Relaxed point defects in Mo3Zn2O8 (P63mc)

Each is one defect in a periodic cell, named by the atoms that it adds and removes. Nearby atoms may have rearranged, and its site needn't be the most stable one. Unless it was free, the lattice is the bulk crystal's, which may come from another functional.

O in place of one Mo atom (Mo17O49Zn12, charge -2), loosely relaxed in r2SCAN:
78
Lattice="0 0 9.9282 8.6425 4.9897 0 0 9.9795 0" pbc="T T T"
Zn 5.787 6.57 0.155
Zn 0.073 6.676 0.151
Zn 2.897 11.634 0.255
O 5.269 8.183 1.112
O 7.074 11.299 1.131
O 2.913 3.319 1.325
O 1.407 5.78 1.311
O 4.285 5.805 1.28
O 7.223 5.865 1.316
O 1.46 10.784 1.317
O 8.634 13.342 1.285
O 0.175 3.226 1.445
O 5.719 3.375 1.444
O 2.811 8.327 1.442
O 4.34 10.794 1.506
Mo 0.004 1.5 2.539
Mo 1.579 4.239 2.54
Mo 4.132 4.281 2.457
Mo 7.386 4.314 2.473
Mo 2.831 6.41 2.468
Mo 4.616 9.081 2.473
Mo 1.241 9.251 2.458
O 6.486 9.554 2.493
Mo 5.955 11.421 2.48
O 1.503 2.456 3.597
O 4.509 2.682 3.59
O 5.797 4.9 3.623
O 1.536 7.494 3.626
O 4.274 7.536 3.626
O 2.814 9.721 3.587
O 7.13 12.485 3.639
O 0.224 4.826 3.759
O 7.451 7.369 3.755
O 2.919 5.001 3.904
O 0.009 9.941 3.904
O 5.068 10.381 3.952
Zn 3.107 11.51 4.361
Zn 0.045 6.568 4.454
Zn 5.856 6.654 4.453
Zn 8.624 8.323 5.049
Zn 5.76 3.344 5.104
Zn 2.863 8.308 5.103
O 0.024 1.676 6.299
O 1.439 4.128 6.299
O 4.33 4.137 6.294
O 7.219 4.171 6.263
O 2.878 6.628 6.262
O 1.462 9.15 6.293
O 4.317 9.138 6.292
O 7.187 9.156 6.272
O 5.767 11.649 6.297
O 5.764 6.647 6.401
O 0.004 6.653 6.402
O 2.908 11.625 6.381
Mo 2.881 3.515 7.447
Mo 1.627 5.696 7.438
Mo 4.141 5.706 7.437
Mo 7.404 5.72 7.439
Mo 0.009 8.533 7.435
Mo 5.767 8.521 7.448
Mo 1.276 10.715 7.453
Mo 4.512 10.698 7.45
Mo 7.028 10.701 7.452
O 4.398 7.412 8.523
O 7.306 12.44 8.529
O 1.545 2.433 8.582
O 0.002 5.093 8.587
O 5.772 5.087 8.582
O 1.36 7.426 8.58
O 7.11 7.428 8.588
O 2.901 10.096 8.61
O 4.227 12.396 8.612
O 2.882 4.981 8.852
O 0.007 9.981 8.856
O 5.769 9.972 8.866
Zn 2.928 8.307 9.447
Zn 5.79 13.268 9.446
Zn 8.637 8.319 9.514

O in place of one Mo atom (Mo17O49Zn12, charge -4), loosely relaxed in r2SCAN:
78
Lattice="0 0 9.9282 8.6425 4.9897 0 0 9.9795 0" pbc="T T T"
Zn 0.004 6.59 0.215
Zn 5.814 6.686 0.216
Zn 2.841 1.686 0.257
O 5.357 8.331 1.125
O 6.98 11.172 1.105
O 4.309 5.859 1.245
O 8.602 13.296 1.245
O 2.924 3.363 1.28
O 1.421 5.779 1.322
O 7.228 5.858 1.32
O 1.427 10.752 1.273
O 5.75 3.429 1.406
O 2.798 8.278 1.411
O 4.232 10.865 1.441
O 0.191 3.216 1.456
Mo 4.166 4.317 2.422
Mo 1.224 9.203 2.422
Mo 0.019 1.456 2.539
Mo 1.626 4.245 2.541
Mo 7.384 4.273 2.471
Mo 2.873 6.435 2.474
Mo 4.608 9.229 2.463
Mo 5.839 11.34 2.46
O 6.501 9.57 2.963
O 1.544 2.43 3.578
O 4.51 2.763 3.55
O 5.819 4.935 3.605
O 1.512 7.459 3.608
O 2.739 9.676 3.552
O 4.258 7.528 3.656
O 7.131 12.499 3.651
O 0.325 4.81 3.808
O 7.512 7.291 3.802
O 2.967 5.002 3.896
O 0.03 9.897 3.894
O 4.838 10.505 4.077
Zn 3.115 11.506 4.342
Zn 5.831 6.711 4.41
Zn 8.624 11.547 4.409
Zn 8.614 8.327 5.036
Zn 5.78 13.306 5.047
Zn 2.884 8.294 5.051
O 0.035 1.677 6.313
O 1.443 4.117 6.312
O 4.341 4.135 6.28
O 2.883 6.626 6.261
O 1.47 9.14 6.282
O 4.317 9.125 6.299
O 7.196 9.148 6.269
O 5.776 11.65 6.297
O 7.225 14.146 6.255
O 0.015 6.638 6.397
O 5.778 6.644 6.398
O 2.902 11.628 6.394
Mo 2.899 3.514 7.444
Mo 1.641 5.696 7.439
Mo 4.156 5.701 7.436
Mo 7.406 5.706 7.438
Mo 0.017 8.517 7.431
Mo 5.771 8.519 7.44
Mo 1.286 10.7 7.448
Mo 4.515 10.696 7.442
Mo 7.031 10.698 7.443
O 4.409 7.409 8.524
O 7.306 12.436 8.513
O 1.556 2.427 8.59
O 0.009 5.087 8.592
O 5.783 5.088 8.563
O 1.36 7.412 8.57
O 7.12 7.425 8.594
O 2.903 10.078 8.586
O 4.245 12.403 8.584
O 2.901 4.979 8.852
O 0.014 9.962 8.85
O 5.769 9.972 8.852
Zn 2.929 8.298 9.449
Zn 5.803 13.268 9.45
Zn 8.64 8.316 9.533

O in place of one Mo atom (Mo17O49Zn12, charge -1, atomic moments summing to 0.9 μB), loosely relaxed in r2SCAN:
78
Lattice="0 0 9.9282 8.6425 4.9897 0 0 9.9795 0" pbc="T T T"
Zn 5.765 6.575 0.129
Zn 0.08 6.662 0.137
Zn 2.895 11.625 0.251
O 5.288 8.17 1.142
O 7.072 11.323 1.113
O 2.908 3.31 1.326
O 1.406 5.774 1.316
O 4.289 5.798 1.282
O 7.213 5.885 1.311
O 8.639 13.33 1.304
O 0.171 3.192 1.436
O 5.729 3.396 1.44
O 2.816 8.309 1.439
O 1.477 10.752 1.394
O 4.349 10.786 1.51
Mo 7.384 4.334 2.447
Mo 1.585 4.243 2.546
Mo 4.126 4.271 2.454
Mo 2.839 6.398 2.462
Mo 4.635 9.083 2.486
Mo 1.278 9.217 2.457
O 6.505 9.579 2.474
Mo 5.968 11.431 2.472
Mo 8.579 6.577 2.566
O 1.486 2.454 3.584
O 4.515 2.681 3.591
O 5.819 4.901 3.6
O 1.533 7.493 3.609
O 4.266 7.534 3.625
O 2.83 9.715 3.589
O 7.145 12.508 3.614
O 0.212 4.804 3.765
O 7.42 7.345 3.768
O 2.917 4.995 3.905
O 0.083 9.966 3.87
O 5.091 10.378 3.947
Zn 3.104 11.511 4.366
Zn 0.04 6.558 4.451
Zn 5.793 6.621 4.478
Zn 5.756 3.329 5.116
Zn 2.87 8.312 5.122
Zn 8.625 8.345 5.101
O 7.221 4.177 6.244
O 0.022 1.68 6.291
O 1.442 4.128 6.306
O 4.329 4.14 6.292
O 2.877 6.629 6.262
O 4.314 9.141 6.299
O 1.462 9.152 6.291
O 7.177 9.156 6.273
O 5.764 11.646 6.295
O 5.76 6.649 6.404
O 0.003 6.652 6.396
O 2.905 11.627 6.378
Mo 1.274 0.738 7.449
Mo 1.628 5.699 7.439
Mo 4.137 5.705 7.44
Mo 7.402 5.718 7.435
Mo 0.004 8.535 7.427
Mo 2.886 3.515 7.452
Mo 5.762 8.524 7.453
Mo 4.508 10.703 7.454
Mo 7.025 10.705 7.452
O 4.398 7.412 8.533
O 7.304 12.444 8.519
O 1.549 2.428 8.594
O 0.001 5.094 8.588
O 5.773 5.085 8.576
O 1.351 7.426 8.581
O 7.107 7.426 8.586
O 2.892 10.103 8.623
O 4.226 12.397 8.616
O 2.882 4.983 8.856
O 0.003 9.979 8.852
O 5.767 9.977 8.869
Zn 2.916 8.308 9.433
Zn 5.791 13.269 9.437
Zn 8.636 8.316 9.482

O in place of one Mo atom (Mo17O49Zn12, charge -3, atomic moments summing to 0.9 μB), loosely relaxed in r2SCAN:
78
Lattice="0 0 9.9282 8.6425 4.9897 0 0 9.9795 0" pbc="T T T"
Zn 0.047 6.633 0.189
Zn 5.805 6.617 0.188
Zn 2.863 1.673 0.252
O 5.309 8.26 1.102
O 7.014 11.241 1.099
O 2.918 3.34 1.312
O 1.412 5.776 1.326
O 4.293 5.833 1.265
O 7.226 5.864 1.327
O 1.443 10.769 1.302
O 8.617 13.321 1.27
O 5.735 3.408 1.428
O 2.803 8.298 1.427
O 0.189 3.216 1.45
O 4.273 10.833 1.466
Mo 4.149 4.304 2.445
Mo 1.231 9.226 2.447
Mo 4.602 9.16 2.446
Mo 5.882 11.394 2.448
Mo 0.011 1.479 2.546
Mo 1.599 4.239 2.547
Mo 7.382 4.293 2.479
Mo 2.851 6.428 2.477
O 6.526 9.543 2.665
O 1.522 2.443 3.595
O 4.501 2.715 3.575
O 5.8 4.917 3.623
O 1.522 7.484 3.625
O 4.263 7.537 3.635
O 2.781 9.71 3.573
O 7.126 12.496 3.638
O 0.268 4.822 3.79
O 7.476 7.332 3.787
O 2.94 5.005 3.903
O 0.017 9.918 3.905
O 4.99 10.425 3.995
Zn 0.002 6.574 4.433
Zn 5.829 6.687 4.434
Zn 3.126 11.498 4.352
Zn 8.629 8.319 5.045
Zn 5.769 3.332 5.075
Zn 2.877 8.303 5.075
O 0.031 1.673 6.306
O 1.444 4.123 6.305
O 4.337 4.137 6.29
O 2.881 6.628 6.264
O 1.466 9.142 6.291
O 4.319 9.133 6.294
O 7.191 9.152 6.269
O 5.772 11.648 6.296
O 7.221 14.147 6.261
O 0.008 6.645 6.403
O 5.77 6.646 6.404
O 2.911 11.624 6.385
Mo 2.892 3.513 7.445
Mo 1.634 5.695 7.438
Mo 4.148 5.704 7.439
Mo 7.406 5.713 7.438
Mo 0.013 8.523 7.434
Mo 5.77 8.522 7.445
Mo 1.285 10.707 7.45
Mo 4.516 10.696 7.447
Mo 7.029 10.697 7.449
O 4.403 7.412 8.52
O 7.305 12.437 8.519
O 1.553 2.429 8.586
O 0.005 5.087 8.587
O 5.779 5.095 8.583
O 1.354 7.415 8.584
O 7.117 7.428 8.587
O 2.903 10.085 8.598
O 4.238 12.399 8.6
O 2.891 4.978 8.852
O 0.012 9.972 8.852
O 5.77 9.972 8.861
Zn 2.93 8.3 9.449
Zn 8.639 8.317 9.526
Zn 5.8 13.268 9.45

Zn in place of one O atom (Mo18O47Zn13, charge +2), loosely relaxed in r2SCAN:
78
Lattice="0 0 9.9282 8.6425 4.9897 0 0 9.9795 0" pbc="T T T"
Zn 5.79 6.636 0.189
Zn 0.001 6.674 0.188
Zn 2.859 11.628 0.187
O 2.873 3.319 1.316
O 1.441 5.828 1.319
O 4.331 5.812 1.316
O 5.772 8.307 1.319
O 0.001 8.35 1.349
O 4.314 10.802 1.317
O 7.201 10.818 1.316
O 0.001 3.323 1.42
O 7.24 5.797 1.351
O 2.88 8.314 1.42
O 1.411 10.79 1.354
O 5.763 13.303 1.419
Mo 0.001 1.49 2.519
Mo 1.624 4.268 2.472
Mo 4.131 4.257 2.469
Mo 2.889 6.433 2.471
Mo 1.288 9.232 2.518
Mo 4.511 9.245 2.472
Mo 7.018 9.259 2.469
Mo 5.755 11.424 2.471
Mo 7.351 14.218 2.521
O 1.331 2.548 3.637
O 5.771 4.864 3.636
O 4.216 7.541 3.614
O 7.314 7.535 3.639
O 1.543 7.551 3.639
O 2.874 9.852 3.637
O 8.642 9.854 3.614
O 4.428 12.533 3.616
O 7.101 12.539 3.637
O 2.882 4.986 3.885
O 5.761 9.977 3.885
Zn 0.001 6.615 4.459
Zn 5.733 6.667 4.458
Zn 2.909 11.655 4.458
Zn 0.001 9.969 4.813
Zn 5.7 3.29 5.14
Zn 2.94 8.279 5.139
Zn 8.641 8.383 5.141
O 0.001 1.589 6.179
O 7.268 4.195 6.176
O 1.373 9.187 6.175
O 1.439 4.156 6.293
O 4.321 4.156 6.294
O 2.882 6.652 6.295
O 4.32 9.145 6.293
O 7.203 9.148 6.295
O 5.762 11.641 6.294
O 5.768 6.649 6.405
O 0 6.658 6.405
O 2.874 11.638 6.403
Mo 2.884 3.537 7.448
Mo 1.623 5.71 7.447
Mo 5.758 8.528 7.449
Mo 4.507 10.705 7.446
Mo 1.276 0.737 7.489
Mo 4.137 5.717 7.452
Mo 7.369 5.725 7.484
Mo 0 8.506 7.487
Mo 7.021 10.701 7.452
O 1.504 2.427 8.565
O 0.001 5.148 8.609
O 5.789 5.074 8.561
O 4.46 7.404 8.61
O 7.139 7.416 8.566
O 1.351 7.462 8.565
O 2.855 10.066 8.565
O 4.183 12.392 8.607
O 7.289 12.453 8.561
O 2.881 4.988 8.864
O 0 9.978 8.887
O 5.76 9.978 8.865
Zn 0.001 3.361 9.422
Zn 2.914 8.297 9.421
Zn 5.729 13.286 9.422

Zn in place of one O atom (Mo18O47Zn13, charge +4), loosely relaxed in r2SCAN:
78
Lattice="0 0 9.9282 8.6425 4.9897 0 0 9.9795 0" pbc="T T T"
Zn 5.731 6.689 0.092
Zn 8.578 11.688 0.092
Zn 2.824 1.64 0.201
O 4.312 5.82 1.236
O 7.151 5.767 1.247
O 1.445 5.888 1.197
O 5.774 8.295 1.32
O 4.305 10.8 1.298
O 7.201 10.801 1.335
O 8.64 13.294 1.294
O 1.415 0.885 1.424
O 2.803 3.304 1.352
O 5.716 3.301 1.425
O 2.863 8.334 1.41
O 8.598 8.324 1.425
Mo 1.552 4.424 2.305
Mo 4.13 4.315 2.39
Mo 8.474 6.373 2.402
Mo 2.909 6.51 2.45
Mo 4.473 9.235 2.434
Mo 5.74 11.414 2.447
Mo 1.211 9.236 2.48
Mo 6.996 9.239 2.471
Mo 7.347 14.163 2.472
O 0.082 4.737 3.649
O 5.697 4.848 3.582
O 1.507 7.512 3.576
O 4.23 7.498 3.58
O 2.888 9.773 3.622
O 7.077 12.488 3.616
O 4.317 2.549 3.719
O 7.387 7.519 3.658
O 2.809 4.99 3.818
O 8.564 4.997 3.864
O 5.709 9.977 3.896
Zn 5.758 6.622 4.463
Zn 8.641 11.598 4.453
Zn 3.94 10.846 4.848
Zn 2.975 3.418 4.977
Zn 2.788 8.233 5.138
Zn 5.888 13.332 5.136
Zn 8.475 8.368 5.237
O 1.495 4.12 6.239
O 4.297 4.161 6.306
O 7.203 4.21 6.266
O 2.857 6.625 6.27
O 8.64 6.701 6.262
O 1.431 9.184 6.266
O 4.266 9.246 6.264
O 7.113 9.213 6.291
O 5.691 11.664 6.281
O 2.883 1.74 6.37
O 5.722 6.693 6.391
O 8.614 11.654 6.381
Mo 1.238 0.762 7.423
Mo 1.58 5.737 7.447
Mo 7.37 5.763 7.424
Mo 5.695 8.564 7.448
Mo 8.637 13.557 7.42
Mo 4.123 5.75 7.466
Mo 6.98 10.762 7.456
Mo 2.865 3.556 7.613
Mo 4.475 10.76 7.557
O 1.317 7.44 8.544
O 8.611 10.103 8.537
O 1.507 2.477 8.616
O 5.747 5.141 8.557
O 4.367 7.467 8.556
O 7.053 7.467 8.557
O 2.844 10.147 8.617
O 7.289 12.452 8.569
O 4.219 2.491 8.67
O 8.635 5.03 8.834
O 2.839 5.083 8.907
O 5.76 9.991 8.894
Zn 5.79 3.391 9.416
Zn 2.823 8.342 9.395
Zn 8.576 8.344 9.396

Zn in place of one O atom (Mo18O47Zn13, charge -2, atomic moments summing to 1.8 μB), loosely relaxed in r2SCAN:
78
Lattice="0 0 9.9282 8.6425 4.9897 0 0 9.9795 0" pbc="T T T"
Zn 5.778 6.643 0.181
Zn 0.001 6.667 0.181
Zn 2.87 11.634 0.181
O 2.863 3.332 1.316
O 1.454 5.832 1.319
O 4.327 5.801 1.315
O 5.78 8.318 1.318
O 4.319 10.789 1.316
O 7.188 10.822 1.316
O 0.001 3.417 1.414
O 7.152 5.847 1.383
O 2.964 8.266 1.414
O 1.491 10.837 1.378
O 8.642 13.246 1.382
O 5.682 13.258 1.414
Mo 0.001 1.487 2.471
Mo 1.621 4.276 2.491
Mo 4.126 4.254 2.488
Mo 2.897 6.432 2.489
Mo 1.295 9.231 2.468
Mo 4.516 9.241 2.49
Mo 7.021 9.267 2.487
Mo 5.748 11.425 2.489
Mo 7.353 14.223 2.472
O 4.39 2.534 3.622
O 4.252 7.522 3.622
O 8.641 9.897 3.623
O 1.348 2.617 3.655
O 5.7 4.842 3.658
O 1.597 7.5 3.658
O 7.297 7.608 3.658
O 2.944 9.836 3.655
O 7.046 12.492 3.658
O 2.882 4.986 3.91
O 5.762 9.979 3.908
Zn 5.782 6.639 4.455
Zn 0 6.673 4.454
Zn 2.863 11.63 4.456
Zn 0 9.978 4.65
Zn -0.001 3.33 5.142
Zn 2.885 8.311 5.143
Zn 5.755 13.3 5.143
O 0 1.522 6.059
O 1.32 9.215 6.059
O 7.318 14.201 6.062
O 4.321 4.147 6.3
O 1.433 4.16 6.295
O 2.891 6.655 6.298
O 4.322 9.136 6.295
O 7.21 9.151 6.298
O 5.754 11.644 6.299
O 0 6.649 6.41
O 5.76 6.65 6.41
O 2.882 11.641 6.41
Mo 2.869 3.533 7.463
Mo 1.628 5.722 7.461
Mo 4.146 5.705 7.465
Mo 7.404 5.701 7.468
Mo 5.773 8.522 7.461
Mo 1.237 10.692 7.472
Mo 4.497 10.694 7.462
Mo 7.017 10.714 7.464
Mo 8.642 13.536 7.469
O 1.549 2.459 8.608
O 0 5.1 8.581
O 5.737 5.103 8.617
O 1.357 7.401 8.611
O 4.419 7.425 8.579
O 7.091 7.449 8.612
O 2.908 10.088 8.606
O 4.221 12.414 8.588
O 7.289 12.393 8.616
O 2.88 4.987 8.877
O 0.001 9.977 8.903
O 5.761 9.975 8.876
Zn 0 3.326 9.423
Zn 2.883 8.313 9.422
Zn 5.76 13.304 9.422

Zn in place of one O atom (Mo18O47Zn13, charge -4), loosely relaxed in r2SCAN:
78
Lattice="0 0 9.9282 8.6425 4.9897 0 0 9.9795 0" pbc="T T T"
Zn 2.839 1.666 0.205
Zn 5.814 6.683 0.17
Zn 0.085 6.561 0.278
O 2.849 3.345 1.22
O 4.303 5.88 1.158
O 1.367 10.719 1.158
O 7.207 5.811 1.319
O 5.753 8.363 1.285
O 4.294 10.827 1.338
O 7.159 10.832 1.319
O 8.6 13.285 1.292
O 5.758 3.33 1.44
O 2.887 8.344 1.385
O 8.574 8.309 1.414
O 1.416 5.712 1.507
Mo 4.103 4.317 2.441
Mo 2.96 6.46 2.379
Mo 0.068 1.551 2.486
Mo 7.384 4.278 2.472
Mo 1.221 9.248 2.455
Mo 4.501 9.252 2.476
Mo 7.002 9.269 2.523
Mo 5.734 11.452 2.506
Mo 1.53 3.888 2.647
O 5.778 4.879 3.636
O 1.551 7.564 3.625
O 4.239 7.565 3.615
O 7.217 7.553 3.602
O 2.89 9.815 3.625
O 7.133 12.519 3.636
Zn 2.429 1.65 3.704
O 8.554 9.834 3.666
O 4.444 12.53 3.663
O 2.828 5.104 3.834
O 0.008 0.027 3.895
O 5.728 9.986 3.917
Zn 0.058 6.637 4.445
Zn 5.725 6.631 4.466
Zn 0.021 3.24 5.038
Zn 2.799 3.519 4.979
Zn 2.863 8.284 5.122
Zn 5.809 13.295 5.109
O 4.246 4.139 6.182
O 2.871 6.593 6.188
O 1.424 4.162 6.289
O 8.633 6.665 6.297
O 7.213 9.14 6.284
O 1.459 9.172 6.299
O 4.309 9.176 6.271
O 5.79 11.652 6.277
O 7.223 14.141 6.258
O 0.007 6.661 6.408
O 5.759 6.657 6.405
O 2.869 1.718 6.504
Mo 5.749 8.543 7.434
Mo 4.501 10.744 7.449
Mo 1.26 0.752 7.466
Mo 1.65 5.738 7.51
Mo 4.112 5.721 7.488
Mo 7.372 5.702 7.452
Mo 0.005 8.531 7.459
Mo 7.034 10.705 7.453
Mo 2.879 3.562 7.634
O 5.799 5.087 8.581
O 7.094 7.434 8.594
O 1.32 7.463 8.642
O 4.432 7.471 8.578
O 2.883 10.1 8.589
O 7.295 12.429 8.557
O 1.488 2.413 8.669
O 8.612 10.125 8.663
O 4.279 12.391 8.652
O 8.625 4.988 8.862
O 5.755 9.988 8.854
O 2.889 5.086 8.966
Zn 2.89 8.33 9.399
Zn 8.615 8.337 9.429
Zn 5.802 13.312 9.45

Zn in place of one O atom (Mo18O47Zn13, charge +1, atomic moments summing to 0.9 μB), loosely relaxed in r2SCAN:
78
Lattice="0 0 9.9282 8.6425 4.9897 0 0 9.9795 0" pbc="T T T"
Zn 5.789 6.636 0.168
Zn 0.001 6.675 0.167
Zn 2.861 11.629 0.166
O 2.875 3.319 1.319
O 1.438 5.829 1.322
O 4.332 5.815 1.319
O 7.237 5.799 1.344
O 0.002 8.348 1.344
O 5.77 8.305 1.322
O 1.415 10.793 1.347
O 4.313 10.805 1.32
O 7.203 10.817 1.319
O 0.001 3.333 1.421
O 2.889 8.31 1.421
O 5.756 13.3 1.422
Mo 0.002 1.483 2.51
Mo 1.623 4.268 2.474
Mo 4.131 4.258 2.471
Mo 2.889 6.435 2.472
Mo 1.285 9.235 2.509
Mo 4.511 9.246 2.474
Mo 7.019 9.259 2.471
Mo 5.755 11.425 2.473
Mo 7.358 14.223 2.514
O 1.334 2.548 3.63
O 5.77 4.868 3.629
O 1.541 7.549 3.632
O 4.215 7.542 3.621
O 7.311 7.535 3.632
O 2.875 9.856 3.63
O 8.641 9.853 3.622
O 4.429 12.534 3.623
O 7.103 12.537 3.629
O 2.882 4.987 3.889
O 5.762 9.977 3.888
Zn 0.001 6.621 4.468
Zn 5.737 6.665 4.468
Zn 2.905 11.654 4.467
Zn 0 9.977 4.789
Zn 2.927 8.287 5.156
Zn 8.641 8.368 5.157
Zn 5.713 13.277 5.156
O 0.001 1.562 6.113
O 1.353 9.197 6.112
O 7.286 14.184 6.113
O 1.44 4.16 6.295
O 4.318 4.156 6.297
O 2.884 6.65 6.297
O 4.324 9.143 6.295
O 7.202 9.149 6.298
O 5.76 11.638 6.297
O 5.766 6.648 6.409
O -0.001 6.656 6.408
O 2.875 11.638 6.407
Mo 2.878 3.535 7.459
Mo 1.624 5.716 7.458
Mo 4.141 5.713 7.463
Mo 7.388 5.712 7.483
Mo 5.764 8.524 7.459
Mo 1.255 10.702 7.488
Mo 4.503 10.701 7.458
Mo 7.019 10.706 7.463
Mo 8.642 13.518 7.485
O 1.525 2.438 8.586
O 0 5.123 8.601
O 5.767 5.089 8.59
O 1.35 7.434 8.59
O 4.439 7.415 8.601
O 7.115 7.427 8.59
O 2.876 10.078 8.587
O 4.203 12.404 8.601
O 7.292 12.426 8.589
O 2.88 4.987 8.874
O 0 9.977 8.895
O 5.76 9.977 8.874
Zn 0 3.34 9.415
Zn 2.895 8.306 9.415
Zn 5.747 13.296 9.416

Zn in place of one O atom (Mo18O47Zn13, charge +3, atomic moments summing to 0.6 μB), loosely relaxed in r2SCAN:
78
Lattice="0 0 9.9282 8.6425 4.9897 0 0 9.9795 0" pbc="T T T"
Zn 5.745 6.674 0.117
Zn 8.609 11.686 0.127
Zn 2.835 1.668 0.191
O 2.844 3.321 1.347
O 4.31 5.82 1.264
O 7.191 5.816 1.282
O 1.432 5.865 1.261
O 0.011 8.338 1.306
O 5.782 8.31 1.305
O 4.315 10.818 1.293
O 7.201 10.821 1.316
O 1.438 0.884 1.39
O 5.741 3.326 1.43
O 2.872 8.326 1.413
O 8.621 8.334 1.435
Mo 1.587 4.346 2.401
Mo 4.141 4.31 2.431
Mo 8.553 6.415 2.441
Mo 4.49 9.242 2.424
Mo 5.754 11.436 2.444
Mo 2.885 6.478 2.46
Mo 1.239 9.264 2.485
Mo 7.007 9.263 2.468
Mo 7.374 14.217 2.483
O 0.028 4.82 3.638
O 5.73 4.878 3.589
O 1.518 7.53 3.591
O 4.226 7.522 3.573
O 7.357 7.546 3.644
O 2.909 9.8 3.619
O 7.082 12.524 3.606
O 4.371 2.555 3.726
O 2.875 5.029 3.878
O 8.605 5.008 3.886
O 5.72 9.993 3.889
Zn 5.752 6.65 4.449
Zn 8.625 11.64 4.453
Zn 2.643 3.198 4.807
Zn 3.986 10.858 4.843
Zn 5.806 3.383 5.14
Zn 2.79 8.236 5.123
Zn 8.485 8.352 5.174
O 1.446 4.129 6.258
O 4.238 4.153 6.256
O 7.186 4.191 6.266
O 2.842 6.637 6.277
O 8.628 6.691 6.266
O 1.424 9.169 6.274
O 4.273 9.229 6.254
O 7.127 9.192 6.293
O 5.693 11.649 6.278
O 2.866 1.725 6.356
O 5.722 6.682 6.384
O 8.611 11.651 6.39
Mo 1.228 0.753 7.426
Mo 4.113 5.728 7.444
Mo 7.363 5.75 7.424
Mo 5.699 8.551 7.447
Mo 8.623 13.547 7.424
Mo 1.582 5.729 7.451
Mo 6.98 10.744 7.458
Mo 2.862 3.556 7.559
Mo 4.473 10.741 7.554
O 1.512 2.458 8.609
O 4.218 2.482 8.637
O 5.736 5.129 8.55
O 1.309 7.432 8.562
O 4.374 7.451 8.551
O 7.055 7.454 8.563
O 2.847 10.127 8.606
O 8.608 10.102 8.553
O 7.281 12.441 8.57
O 8.621 5.021 8.837
O 2.85 5.053 8.891
O 5.753 9.978 8.894
Zn 5.778 3.38 9.423
Zn 2.835 8.326 9.4
Zn 8.587 8.336 9.408

Zn in place of one O atom (Mo18O47Zn13, charge -1, atomic moments summing to 0.9 μB), loosely relaxed in r2SCAN:
78
Lattice="0 0 9.9282 8.6425 4.9897 0 0 9.9795 0" pbc="T T T"
Zn 5.775 6.644 0.163
Zn 0.001 6.669 0.163
Zn 2.853 11.624 0.175
O 2.871 3.324 1.319
O 1.445 5.828 1.325
O 4.333 5.805 1.323
O 7.196 5.792 1.318
O 5.774 8.313 1.326
O 4.317 10.801 1.32
O 7.196 10.826 1.321
O 8.613 13.3 1.334
O 1.462 0.847 1.406
O 5.729 3.307 1.42
O 2.934 8.275 1.42
O 8.635 8.379 1.419
Mo 4.129 4.249 2.479
Mo 1.618 4.266 2.487
Mo 7.357 4.251 2.516
Mo 2.895 6.431 2.486
Mo 8.604 6.471 2.473
Mo 1.267 9.208 2.47
Mo 4.506 9.245 2.488
Mo 7.019 9.27 2.483
Mo 5.748 11.43 2.481
O 1.329 2.578 3.637
O 5.748 4.864 3.641
O 1.579 7.504 3.645
O 4.237 7.53 3.623
O 7.289 7.586 3.642
O 2.906 9.84 3.637
O 8.641 9.879 3.624
O 4.413 12.526 3.631
O 7.086 12.526 3.642
O 2.884 4.979 3.901
O 5.759 9.986 3.9
Zn 0.008 6.65 4.47
Zn 5.76 6.66 4.475
Zn 2.874 11.636 4.459
Zn 0.018 9.988 4.701
Zn 0.001 3.34 5.153
Zn 2.892 8.307 5.152
Zn 5.744 13.292 5.163
O 7.322 14.203 6.045
O 0.007 1.532 6.058
O 1.331 9.215 6.058
O 1.438 4.159 6.297
O 4.32 4.152 6.298
O 2.89 6.653 6.3
O 4.323 9.138 6.299
O 7.207 9.149 6.298
O 5.758 11.639 6.298
O 0.002 6.649 6.412
O 5.763 6.651 6.414
O 2.884 11.641 6.409
Mo 2.874 3.532 7.466
Mo 1.629 5.721 7.464
Mo 4.147 5.707 7.468
Mo 7.407 5.702 7.467
Mo 0.002 8.548 7.468
Mo 5.772 8.523 7.465
Mo 1.242 10.694 7.476
Mo 4.499 10.696 7.465
Mo 7.02 10.711 7.467
O 1.55 2.454 8.615
O 0.001 5.1 8.584
O 5.743 5.102 8.613
O 1.354 7.405 8.614
O 4.42 7.425 8.587
O 7.093 7.444 8.614
O 2.903 10.091 8.616
O 4.222 12.413 8.591
O 7.292 12.397 8.612
O 2.882 4.986 8.88
O 0.002 9.977 8.901
O 5.764 9.976 8.88
Zn 0 3.328 9.417
Zn 2.884 8.312 9.417
Zn 5.762 13.304 9.415
